Relaxed point defects in Ca2InSn (Amm2)

Each is one defect in a periodic cell, named by the atoms that it adds and removes. Nearby atoms may have rearranged, and its site needn't be the most stable one. Unless it was free, the lattice is the bulk crystal's, which may come from another functional.

One interstitial H atom (Ca16HIn8Sn8), relaxed in r2SCAN with the lattice free:
33
Lattice="0 -9.3561 -0.0093 -9.0539 4.678 0.0046 0 -0.0115 -11.6211" pbc="T T T"
Ca -9.052 -0.011 -11.593
Sn -2.258 -7.051 -10.983
Sn -6.792 -2.373 -10.978
Sn -2.285 -2.348 -11.002
Sn -6.765 2.33 -10.997
In -9.052 -2.44 -9.138
In -4.532 -2.366 -9.137
H -9.052 0.311 -9.147
In -4.517 2.312 -9.132
In -9.052 2.368 -9.148
Ca -2.227 -4.7 -8.503
Ca -6.822 -0.022 -8.498
Ca -6.75 -4.724 -8.447
Ca -2.3 -0.046 -8.442
Ca -9.052 -2.369 -5.831
Ca -4.525 -2.349 -5.849
Ca -4.524 2.329 -5.844
Ca -9.052 2.361 -5.801
Sn -6.785 -4.686 -5.171
Sn -2.237 -4.686 -5.195
Sn -6.812 -0.008 -5.19
Sn -2.265 -0.008 -5.166
In -4.514 -4.687 -3.343
In -9.052 -0.013 -3.308
In -4.535 -0.009 -3.339
In -9.052 4.672 -3.316
Ca -2.261 -7.023 -2.658
Ca -2.263 -2.354 -2.656
Ca -6.788 -2.345 -2.653
Ca -6.787 2.324 -2.651
Ca -9.052 4.653 -0.063
Ca -4.52 -4.688 -0.031
Ca -4.529 -0.01 -0.026
